Relaxed crystal structures

LiAlTe2 (P41212), relaxed in r2SCAN+rVV10:
{"group": "P4_12_12", "cell": {"a": 7.295, "c": 9.241}, "sites": [["Li", "4a", 0.8275, 0.8275, 0], ["Al", "4a", 0.1721, 0.1721, 0], ["Te", "8b", 0.3121, 0.2937, 0.7597]]}

LiAlTe2 (Cc), relaxed in r2SCAN+rVV10:
{"group": "Cc", "cell": {"a": 22.128, "b": 8.957, "c": 7.428, "beta": 104.31}, "sites": [["Li", "4a", 0, 0.6277, 0], ["Li", "4a", 0.1674, 0.1277, 0.7942], ["Li", "4a", 0.3343, 0.6265, 0.5463], ["Al", "4a", 0.0015, 0.1243, 0.0138], ["Al", "4a", 0.1677, 0.6238, 0.7899], ["Al", "4a", 0.3339, 0.125, 0.538], ["Te", "4a", 0.124, 0.1322, 0.1112], ["Te", "4a", 0.1284, 0.6163, 0.0944], ["Te", "4a", 0.2897, 0.6313, 0.858], ["Te", "4a", 0.2949, 0.1168, 0.8451], ["Te", "4a", 0.4566, 0.1312, 0.6218], ["Te", "4a", 0.4622, 0.6163, 0.6503]]}

CaMgTe2 (I-42d), relaxed in r2SCAN+rVV10:
{"group": "I-42d", "cell": {"a": 6.904, "c": 12.794}, "sites": [["Ca", "4a", 0, 0, 0], ["Mg", "4b", 0, 0, 0.5], ["Te", "8d", 0.2817, 0.25, 0.125]]}
